Relaxed surfaces of SnS (Fm-3m)

Miller indices refer to the conventional cell with roughly a = 5.8 Å. A slab's termination, or an adsorbate's site, needn't be the most stable one. Unless it was free, the lattice is the bulk crystal's, which may come from another functional.

A (110) slab (8 S and 8 Sn atoms), relaxed in RPBE with the first 4 atoms held:
16
Lattice="5.9154 0 0 0 8.3656 0 0 0 22.6456" pbc="T T F"
Sn 0 0 11.323
S 2.958 0 11.323
Sn 0 4.183 11.323
S 2.958 4.183 11.323
Sn 0 0 7.347
S 2.958 0 7.331
S 0 1.832 9.242
Sn 2.958 1.838 9.231
S 0 6.534 9.242
Sn 2.958 6.528 9.231
Sn 2.958 2.345 13.415
S 0 2.351 13.404
S 0 6.014 13.404
Sn 2.958 6.02 13.415
Sn 0 4.183 15.299
S 2.958 4.183 15.314

A (110) slab with O added as an adsorbate (1 O, 8 S and 8 Sn atoms), relaxed in RPBE with the first 10 atoms held:
17
Lattice="5.9154 0 0 0 8.3656 0 0 0 22.6456" pbc="T T F"
Sn 0 0 6.097
S 2.958 0 6.081
S 0 1.832 7.992
Sn 2.958 1.838 7.981
S 0 6.534 7.992
Sn 2.958 6.528 7.981
Sn 0 0 10.073
S 2.958 0 10.073
Sn 0 4.183 10.073
S 2.958 4.183 10.073
Sn 2.851 5.959 12.036
S 0.178 6.054 12.131
S 0.143 2.364 12.23
Sn 2.875 2.154 12.401
Sn 0.044 4.228 14.1
S 3.153 4.285 14.27
O 2.823 2.666 14.549

A (110) slab with O added as an adsorbate (1 O, 8 S and 8 Sn atoms), relaxed in RPBE with the first 10 atoms held:
17
Lattice="5.9154 0 0 0 8.3656 0 0 0 22.6456" pbc="T T F"
Sn 0 0 6.097
S 2.958 0 6.081
S 0 1.832 7.992
Sn 2.958 1.838 7.981
S 0 6.534 7.992
Sn 2.958 6.528 7.981
Sn 0 0 10.073
S 2.958 0 10.073
Sn 0 4.183 10.073
S 2.958 4.183 10.073
S 5.713 2.049 12.032
Sn 2.755 5.352 12.329
S 0.309 5.759 12.354
Sn 3.169 0.77 12.678
O 3.508 7.109 12.858
Sn 5.815 3.711 14.092
S 3.197 3.962 14.252

A (110) slab with O added as an adsorbate (1 O, 8 S and 8 Sn atoms), relaxed in RPBE with the first 10 atoms held:
17
Lattice="5.9154 0 0 0 8.3656 0 0 0 22.6456" pbc="T T F"
Sn 0 0 6.097
S 2.958 0 6.081
S 0 1.832 7.992
Sn 2.958 1.838 7.981
S 0 6.534 7.992
Sn 2.958 6.528 7.981
Sn 0 0 10.073
S 2.958 0 10.073
Sn 0 4.183 10.073
S 2.958 4.183 10.073
Sn 3.027 2.286 12.16
S 5.776 2.532 12.229
Sn 2.987 5.867 12.293
S 5.755 5.739 12.41
O 0.013 7.318 12.488
S 2.804 4.043 14.211
Sn 0.176 3.946 14.442

A (110) slab with O added as an adsorbate (1 O, 8 S and 8 Sn atoms), relaxed in RPBE with the first 10 atoms held:
17
Lattice="5.9154 0 0 0 8.3656 0 0 0 22.6456" pbc="T T F"
Sn 0 0 6.097
S 2.958 0 6.081
S 0 1.832 7.992
Sn 2.958 1.838 7.981
S 0 6.534 7.992
Sn 2.958 6.528 7.981
Sn 0 0 10.073
S 2.958 0 10.073
Sn 0 4.183 10.073
S 2.958 4.183 10.073
S 0.155 2.298 12.132
S 0.155 6.068 12.131
Sn 2.755 2.358 12.245
Sn 2.755 6.009 12.245
Sn 5.214 4.183 13.773
S 2.458 4.183 14.39
O 0.912 4.185 15.035

A (110) slab with O added as an adsorbate (1 O, 8 S and 8 Sn atoms), relaxed in RPBE with the first 10 atoms held:
17
Lattice="5.9154 0 0 0 8.3656 0 0 0 22.6456" pbc="T T F"
Sn 0 0 6.097
S 2.958 0 6.081
S 0 1.832 7.992
Sn 2.958 1.838 7.981
S 0 6.534 7.992
Sn 2.958 6.528 7.981
Sn 0 0 10.073
S 2.958 0 10.073
Sn 0 4.183 10.073
S 2.958 4.183 10.073
Sn 2.942 5.99 12.042
S 5.65 6.188 11.962
Sn 3.544 2.253 12.241
S 0.095 2.827 12.677
S 2.824 3.916 14.111
Sn 0.131 4.968 14.399
O 4.023 4.603 14.983

A (110) slab (8 S and 8 Sn atoms), relaxed in RPBE with the first 10 atoms held:
16
Lattice="5.9154 0 0 0 8.3656 0 0 0 22.6456" pbc="T T F"
Sn 0 0 6.097
S 2.958 0 6.081
S 0 1.832 7.992
Sn 2.958 1.838 7.981
S 0 6.534 7.992
Sn 2.958 6.528 7.981
Sn 0 0 10.073
S 2.958 0 10.073
Sn 0 4.183 10.073
S 2.958 4.183 10.073
S 5.838 2.336 12.165
Sn 3.017 2.357 12.182
Sn 3.03 6.034 12.164
S 5.83 6.044 12.155
Sn 0.108 4.193 14.057
S 2.845 4.203 14.097

A (110) slab with CO added as an adsorbate (1 C, 1 O, 8 S and 8 Sn atoms), relaxed in RPBE with the first 10 atoms held:
18
Lattice="5.9154 0 0 0 8.3656 0 0 0 22.6456" pbc="T T F"
Sn 0 0 6.097
S 2.958 0 6.081
S 0 1.832 7.992
Sn 2.958 1.838 7.981
S 0 6.534 7.992
Sn 2.958 6.528 7.981
Sn 0 0 10.073
S 2.958 0 10.073
Sn 0 4.183 10.073
S 2.958 4.183 10.073
S 0.081 2.329 12.16
Sn 2.889 2.344 12.174
S 0.081 6.038 12.157
Sn 2.888 6.023 12.173
S 3.07 4.184 14.1
Sn 5.808 4.183 14.057
C 4.337 3.082 18.229
O 3.613 3.707 18.848

A (110) slab with N added as an adsorbate (1 N, 8 S and 8 Sn atoms), relaxed in RPBE with the first 10 atoms held:
17
Lattice="5.9154 0 0 0 8.3656 0 0 0 22.6456" pbc="T T F"
Sn 0 0 6.097
S 2.958 0 6.081
S 0 1.832 7.992
Sn 2.958 1.838 7.981
S 0 6.534 7.992
Sn 2.958 6.528 7.981
Sn 0 0 10.073
S 2.958 0 10.073
Sn 0 4.183 10.073
S 2.958 4.183 10.073
S 5.697 6.046 12.016
Sn 3.08 2.306 12.079
S 0.322 2.382 12.13
Sn 2.963 5.865 12.585
N 0.825 5.651 13.233
S 3.581 4.045 14.252
Sn 0.351 3.813 14.388

A (110) slab with N added as an adsorbate (1 N, 8 S and 8 Sn atoms), relaxed in RPBE with the first 10 atoms held:
17
Lattice="5.9154 0 0 0 8.3656 0 0 0 22.6456" pbc="T T F"
Sn 0 0 6.097
S 2.958 0 6.081
S 0 1.832 7.992
Sn 2.958 1.838 7.981
S 0 6.534 7.992
Sn 2.958 6.528 7.981
Sn 0 0 10.073
S 2.958 0 10.073
Sn 0 4.183 10.073
S 2.958 4.183 10.073
N 5.063 6.887 12.046
Sn 2.94 2.406 12.144
Sn 3.038 6.24 12.107
S 0.17 2.315 12.184
S 0.223 5.689 12.339
S 3.243 4.354 14.008
Sn 5.775 3.853 14.328

A (110) slab with H added as an adsorbate (1 H, 8 S and 8 Sn atoms), relaxed in RPBE with the first 10 atoms held:
17
Lattice="5.9154 0 0 0 8.3656 0 0 0 22.6456" pbc="T T F"
Sn 0 0 6.097
S 2.958 0 6.081
S 0 1.832 7.992
Sn 2.958 1.838 7.981
S 0 6.534 7.992
Sn 2.958 6.528 7.981
Sn 0 0 10.073
S 2.958 0 10.073
Sn 0 4.183 10.073
S 2.958 4.183 10.073
S 5.757 2.358 12.149
S 5.759 6.007 12.144
Sn 3.088 2.48 12.15
Sn 3.092 5.88 12.156
Sn 0.434 4.18 14.026
S 4.1 4.177 15.301
H 4.806 4.223 16.461

A (110) slab with H added as an adsorbate (1 H, 8 S and 8 Sn atoms, net moment 0.3 μB), relaxed in RPBE with the first 10 atoms held:
17
Lattice="5.9154 0 0 0 8.3656 0 0 0 22.6456" pbc="T T F"
Sn 0 0 6.097
S 2.958 0 6.081
S 0 1.832 7.992
Sn 2.958 1.838 7.981
S 0 6.534 7.992
Sn 2.958 6.528 7.981
Sn 0 0 10.073
S 2.958 0 10.073
Sn 0 4.183 10.073
S 2.958 4.183 10.073
S 0.109 6.157 12.114
S 0.04 2.413 12.214
Sn 2.916 2.481 12.181
Sn 2.764 6.357 12.318
H 2.809 7.769 13.436
Sn 5.81 4.311 14.045
S 3.056 4.44 14.049

A (110) slab with H added as an adsorbate (1 H, 8 S and 8 Sn atoms, net moment 0.3 μB), relaxed in RPBE with the first 10 atoms held:
17
Lattice="5.9154 0 0 0 8.3656 0 0 0 22.6456" pbc="T T F"
Sn 0 0 6.097
S 2.958 0 6.081
S 0 1.832 7.992
Sn 2.958 1.838 7.981
S 0 6.534 7.992
Sn 2.958 6.528 7.981
Sn 0 0 10.073
S 2.958 0 10.073
Sn 0 4.183 10.073
S 2.958 4.183 10.073
S 5.795 2.251 12.035
Sn 2.97 6.014 12.137
Sn 3.062 2.306 12.156
S 0.079 6.078 12.165
S 2.875 4.156 14.114
Sn 0.273 4.383 14.104
H 0.16 5.474 15.531

A (110) slab with H added as an adsorbate (1 H, 8 S and 8 Sn atoms, net moment 0.3 μB), relaxed in RPBE with the first 10 atoms held:
17
Lattice="5.9154 0 0 0 8.3656 0 0 0 22.6456" pbc="T T F"
Sn 0 0 6.097
S 2.958 0 6.081
S 0 1.832 7.992
Sn 2.958 1.838 7.981
S 0 6.534 7.992
Sn 2.958 6.528 7.981
Sn 0 0 10.073
S 2.958 0 10.073
Sn 0 4.183 10.073
S 2.958 4.183 10.073
Sn 3.098 6.004 12.14
Sn 2.927 2.38 12.204
S 0.209 2.621 12.296
S 0.435 6.452 13.578
S 3.256 4.198 14.115
Sn 5.854 3.996 14.543
H 1.009 6.762 14.773

A (110) slab (8 S and 8 Sn atoms), relaxed in RPBE with the first 10 atoms held:
16
Lattice="5.9154 0 0 0 8.3656 0 0 0 22.6456" pbc="T T F"
Sn 0 0 6.097
S 2.958 0 6.081
S 0 1.832 7.992
Sn 2.958 1.838 7.981
S 0 6.534 7.992
Sn 2.958 6.528 7.981
Sn 0 0 10.073
S 2.958 0 10.073
Sn 0 4.183 10.073
S 2.958 4.183 10.073
Sn 2.966 2.346 12.164
S 5.875 2.323 12.152
Sn 2.962 6.022 12.18
S 5.874 6.041 12.151
S 3.014 4.173 14.101
Sn 5.792 4.184 14.053

A (310) slab (30 S and 30 Sn atoms), relaxed in r2SCAN+rVV10 with the first 24 atoms held:
60
Lattice="5.7784 0 0 0 18.2729 0 0 0 27.9847" pbc="T T F"
S 0 4.568 11.708
Sn 2.889 4.568 11.708
S 0 13.705 11.708
Sn 2.889 13.705 11.708
Sn 0 7.309 12.622
S 2.889 7.309 12.622
Sn 0 16.446 12.622
S 2.889 16.446 12.622
S 0 0.914 13.536
Sn 2.889 0.914 13.536
S 0 10.05 13.536
Sn 2.889 10.05 13.536
Sn 0 3.655 14.449
S 2.889 3.655 14.449
Sn 0 12.791 14.449
S 2.889 12.791 14.449
S 0 6.396 15.363
Sn 2.889 6.396 15.363
S 0 15.532 15.363
Sn 2.889 15.532 15.363
Sn 0 0 16.276
S 2.889 0 16.276
Sn 0 9.136 16.276
S 2.889 9.136 16.276
Sn 0 18.075 7.26
S 2.889 18.231 7.276
Sn 2.889 2.437 7.948
S 0 2.258 7.963
Sn 2.889 11.688 8.271
S 0 11.842 8.289
S 2.889 14.153 8.921
Sn 0 14.292 8.935
Sn 0 5.482 9.168
S 2.889 5.535 9.209
Sn 2.889 17.303 9.746
Sn 2.889 8.021 9.949
S 0 17.4 9.852
S 0 7.98 9.995
Sn 0 1.716 10.636
S 2.889 1.68 10.561
Sn 0 10.923 10.806
S 2.889 11.018 10.881
S 0 2.686 17.104
Sn 2.889 2.782 17.179
Sn 2.889 11.988 17.348
S 0 12.024 17.424
Sn 0 5.684 18.036
S 2.889 5.725 17.99
S 2.889 14.577 18.133
Sn 0 14.675 18.238
S 0 8.17 18.776
Sn 2.889 8.223 18.817
Sn 2.889 17.686 19.05
S 0 17.825 19.063
S 2.889 1.863 19.696
Sn 0 2.016 19.714
Sn 0 11.268 20.037
S 2.889 11.446 20.022
S 0 13.747 20.709
Sn 2.889 13.903 20.725

A (511) slab (28 S and 28 Sn atoms), relaxed in r2SCAN+rVV10 with the first 26 atoms held:
56
Lattice="8.1719 0 0 -2.043 10.6156 0 0 0 29.8488" pbc="T T F"
Sn 2.043 5.111 11.588
Sn 6.129 5.111 11.588
S 0 7.077 12.144
S 4.086 7.077 12.144
Sn 2.043 9.043 12.7
Sn 6.129 9.043 12.7
S 2.043 0.393 13.256
S 6.129 0.393 13.256
Sn 0 2.359 13.812
Sn 4.086 2.359 13.812
S 2.043 4.325 14.368
S 6.129 4.325 14.368
Sn 0 6.291 14.924
Sn 4.086 6.291 14.924
S 2.043 8.257 15.48
S 6.129 8.257 15.48
Sn 0 10.222 16.036
Sn 4.086 10.222 16.036
S 0 1.573 16.592
S 4.086 1.573 16.592
Sn 2.043 3.539 17.148
Sn 6.129 3.539 17.148
S 0 5.504 17.705
S 4.086 5.504 17.705
Sn 2.043 7.47 18.261
Sn 6.129 7.47 18.261
Sn 6.065 10.609 7.417
S 1.792 1.706 7.762
S 6.281 1.789 7.795
Sn -0.009 3.628 8.167
Sn 4.114 4.075 8.371
S 5.941 5.816 8.951
S 2.15 5.933 8.988
Sn 4.087 7.708 9.417
Sn 0.161 7.834 9.489
S 1.917 9.684 10.012
S 6.164 9.911 10.011
Sn 2.091 1.111 10.357
Sn 6.135 1.196 10.394
S -0.066 3.149 10.821
S 4.093 3.256 10.876
S -0.007 9.326 18.972
S 4.152 9.432 19.028
Sn -0.006 0.77 19.455
Sn 4.038 0.855 19.492
S 6.093 2.67 19.838
S 2.169 2.897 19.836
Sn 3.925 4.748 20.36
Sn -0.002 4.874 20.431
S 1.935 6.648 20.861
S 6.317 6.765 20.898
Sn -0.028 8.507 21.478
Sn 4.095 8.954 21.682
S 8.02 0.177 22.054
S 4.337 0.26 22.086
Sn 6.193 1.973 22.432

A (111) slab (10 S and 10 Sn atoms), relaxed in r2SCAN+rVV10:
20
Lattice="4.086 0 0 0 7.0771 0 0 0 30.9608" pbc="T T F"
Sn 0 0.578 7.173
S 0 5.389 8.214
S 2.043 1.334 8.761
Sn 2.043 5.968 9.909
Sn 0 2.558 10.644
S 0 0.298 11.858
S 2.043 3.51 12.303
Sn 2.043 1.143 13.635
Sn 0 4.655 13.946
S 0 2.359 15.48
S 2.043 5.898 15.48
Sn 0 0.063 17.015
Sn 2.043 3.575 17.326
S 2.043 1.208 18.658
S 0 4.42 19.103
Sn 0 2.16 20.317
Sn 2.043 5.827 21.052
S 2.043 3.384 22.2
S 0 6.406 22.747
Sn 0 4.14 23.788

A (111) slab (14 S and 14 Sn atoms), relaxed in r2SCAN+rVV10:
28
Lattice="4.086 0 0 0 7.0771 0 0 0 37.6332" pbc="T T F"
Sn 0 1.314 6.868
S 0 6.043 7.74
S 2.043 1.855 8.522
Sn 2.043 6.435 9.465
Sn 0 3.208 10.429
S 0 0.864 11.395
S 2.043 3.764 12.217
Sn 2.043 1.363 13.247
Sn 0 4.999 13.932
S 0 2.691 15.12
S 2.043 5.871 15.674
Sn 2.043 3.525 16.959
Sn 0 7.029 17.277
S 2.043 1.18 18.817
S 0 4.718 18.817
Sn 0 2.407 20.356
Sn 2.043 5.911 20.674
S 2.043 3.565 21.959
S 0 6.745 22.513
Sn 0 4.437 23.701
Sn 2.043 0.996 24.386
S 2.043 5.672 25.416
S 0 1.495 26.238
Sn 0 6.228 27.204
Sn 2.043 3.001 28.168
S 2.043 0.504 29.111
S 0 3.393 29.893
Sn 0 1.046 30.765
